Relaxed structures: Pd3AuBi2Sb6

In Pd3AuBi2Sb6, one Bi atom in 8 was replaced by P, Sn or Pb. All runs used one cell of 48 atoms, in which the atoms and the lattice relaxed.

Pd3AuBi2Sb6 (R-3), relaxed in PBEsol:
{"group": "R-3", "cell": {"a": 9.409, "c": 11.128}, "sites": [["Au", "3b", 0, 0, 0.5], ["Bi", "6c", 0, 0, 0.1347], ["Pd", "9d", 0, 0.5, 0.5], ["Sb", "18f", 0.0006, 0.7433, 0.6255]]}

P substituting for Bi in Pd3AuBi2Sb6 (R-3), 1 in 8, relaxed in r2SCAN:
{"group": "R3", "cell": {"a": 18.805, "c": 11.294}, "sites": [["Au", "3a", 0, 0, 0.4979], ["Au", "9b", 0.1667, 0.3337, 0.8334], ["Bi", "3a", 0, 0, 0.109], ["Bi", "9b", 0.1671, 0.8326, 0.2031], ["Bi", "9b", 0.1709, 0.8289, 0.469], ["P", "3a", 0, 0, 0.8718], ["Pd", "9b", 0.0013, 0.251, 0.5003], ["Pd", "9b", 0.0019, 0.7503, 0.4992], ["Pd", "9b", 0.0828, 0.1661, 0.1666], ["Pd", "9b", 0.1518, 0.0763, 0.8366], ["Sb", "9b", 0.0004, 0.1271, 0.6262], ["Sb", "9b", 0.0005, 0.6282, 0.6262], ["Sb", "9b", 0.0007, 0.8719, 0.3725], ["Sb", "9b", 0.0387, 0.8341, 0.7062], ["Sb", "9b", 0.0394, 0.3345, 0.706], ["Sb", "9b", 0.0396, 0.2041, 0.9601], ["Sb", "9b", 0.1669, 0.4619, 0.9611], ["Sb", "9b", 0.1675, 0.7043, 0.7072]]}

P substituting for Bi in Pd3AuBi2Sb6 (R-3), 1 in 8, relaxed in PBEsol:
{"group": "R3", "cell": {"a": 18.636, "c": 11.19}, "sites": [["Au", "3a", 0, 0, 0.4977], ["Au", "9b", 0.1667, 0.3338, 0.8332], ["Bi", "3a", 0, 0, 0.1096], ["Bi", "9b", 0.1669, 0.8325, 0.2021], ["Bi", "9b", 0.1714, 0.8285, 0.4708], ["P", "3a", 0, 0, 0.87], ["Pd", "9b", 0.0015, 0.2511, 0.5004], ["Pd", "9b", 0.0022, 0.7503, 0.4988], ["Pd", "9b", 0.0826, 0.166, 0.1672], ["Pd", "9b", 0.1504, 0.0758, 0.8366], ["Sb", "9b", 0.0016, 0.8721, 0.3734], ["Sb", "9b", 0.0379, 0.8328, 0.7068], ["Sb", "9b", 0.0389, 0.7051, 0.9586], ["Sb", "9b", 0.039, 0.3339, 0.7066], ["Sb", "9b", 0.0401, 0.2034, 0.9594], ["Sb", "9b", 0.1271, 0.0001, 0.6255], ["Sb", "9b", 0.1662, 0.4616, 0.9609], ["Sb", "9b", 0.1683, 0.7046, 0.7076]]}

Sn substituting for Bi in Pd3AuBi2Sb6 (R-3), 1 in 8, relaxed in r2SCAN:
{"group": "R3", "cell": {"a": 18.914, "c": 11.276}, "sites": [["Au", "3a", 0, 0, 0.4996], ["Au", "9b", 0.1667, 0.3335, 0.8331], ["Bi", "3a", 0, 0, 0.1259], ["Bi", "9b", 0.0002, 0.5001, 0.8688], ["Bi", "9b", 0.1667, 0.3337, 0.4679], ["Pd", "9b", 0.083, 0.1663, 0.1669], ["Pd", "9b", 0.0835, 0.6667, 0.1669], ["Pd", "9b", 0.0838, 0.4167, 0.1668], ["Pd", "9b", 0.1639, 0.082, "5/6"], ["Sb", "9b", 0.0002, 0.6282, 0.6268], ["Sb", "9b", 0.0006, 0.1277, 0.6273], ["Sb", "9b", 0.0385, 0.2044, 0.96], ["Sb", "9b", 0.0385, 0.8337, 0.7073], ["Sb", "9b", 0.0387, 0.3341, 0.7062], ["Sb", "9b", 0.1281, 0.1279, 0.3728], ["Sb", "9b", 0.1668, 0.7046, 0.706], ["Sb", "9b", 0.167, 0.4617, 0.9601], ["Sn", "3a", 0, 0, 0.864]]}

Sn substituting for Bi in Pd3AuBi2Sb6 (R-3), 1 in 8, relaxed in PBEsol:
{"group": "R3", "cell": {"a": 18.759, "c": 11.153}, "sites": [["Au", "3a", 0, 0, 0.4997], ["Au", "9b", 0.1667, 0.3335, 0.8331], ["Bi", "3a", 0, 0, 0.1262], ["Bi", "9b", 0.0002, 0.5002, 0.8673], ["Bi", "9b", 0.1668, 0.3339, 0.4697], ["Pd", "9b", 0.083, 0.1663, 0.167], ["Pd", "9b", 0.0835, 0.6667, 0.1668], ["Pd", "9b", 0.0837, 0.4167, 0.1669], ["Pd", "9b", 0.1641, 0.0821, 0.8335], ["Sb", "9b", 0.0005, 0.8722, 0.3736], ["Sb", "9b", 0.038, 0.8329, 0.7081], ["Sb", "9b", 0.0381, 0.3334, 0.7071], ["Sb", "9b", 0.0387, 0.7047, 0.9593], ["Sb", "9b", 0.0388, 0.2039, 0.9591], ["Sb", "9b", 0.1278, 0.0001, 0.6265], ["Sb", "9b", 0.1662, 0.4615, 0.9593], ["Sb", "9b", 0.1675, 0.7048, 0.707], ["Sn", "3a", 0, 0, 0.8612]]}

Pb substituting for Bi in Pd3AuBi2Sb6 (R-3), 1 in 8, relaxed in r2SCAN:
{"group": "R3", "cell": {"a": 18.967, "c": 11.252}, "sites": [["Au", "3a", 0, 0, 0.5007], ["Au", "9b", 0.1667, 0.3334, 0.8331], ["Bi", "3a", 0, 0, 0.1329], ["Bi", "9b", 0.0005, 0.5002, 0.8677], ["Bi", "9b", 0.0019, 0.5009, 0.1339], ["Pb", "3a", 0, 0, 0.8638], ["Pd", "9b", 0.0831, 0.1664, 0.1664], ["Pd", "9b", 0.084, 0.6673, 0.1671], ["Pd", "9b", 0.084, "5/12", 0.1667], ["Pd", "9b", 0.168, 0.0838, 0.8327], ["Sb", "9b", 0.0003, 0.6283, 0.6269], ["Sb", "9b", 0.0006, 0.1282, 0.6276], ["Sb", "9b", 0.0381, 0.2048, 0.9592], ["Sb", "9b", 0.0384, 0.8337, 0.7076], ["Sb", "9b", 0.0384, 0.334, 0.7065], ["Sb", "9b", 0.128, 0.1275, 0.373], ["Sb", "9b", 0.1665, 0.7049, 0.7061], ["Sb", "9b", 0.1671, 0.4618, 0.9595]]}

Pb substituting for Bi in Pd3AuBi2Sb6 (R-3), 1 in 8, relaxed in PBEsol:
{"group": "R3", "cell": {"a": 18.815, "c": 11.124}, "sites": [["Au", "3a", 0, 0, 0.5007], ["Au", "9b", 0.1667, 0.3334, 0.833], ["Bi", "3a", 0, 0, 0.1338], ["Bi", "9b", 0.0005, 0.5002, 0.8664], ["Bi", "9b", 0.0017, 0.5008, 0.136], ["Pb", "3a", 0, 0, 0.8616], ["Pd", "9b", 0.0831, 0.1664, 0.1663], ["Pd", "9b", 0.084, 0.6673, 0.1671], ["Pd", "9b", 0.0841, 0.4167, 0.1667], ["Pd", "9b", 0.1679, 0.0838, 0.8329], ["Sb", "9b", 0.0002, 0.3713, 0.3741], ["Sb", "9b", 0.0004, 0.8722, 0.3739], ["Sb", "9b", 0.0378, 0.8329, 0.7084], ["Sb", "9b", 0.0383, 0.2044, 0.9584], ["Sb", "9b", 0.0386, 0.7047, 0.9592], ["Sb", "9b", 0.1283, 0.0002, 0.6266], ["Sb", "9b", 0.1663, 0.4616, 0.9586], ["Sb", "9b", 0.1672, 0.7051, 0.7071]]}
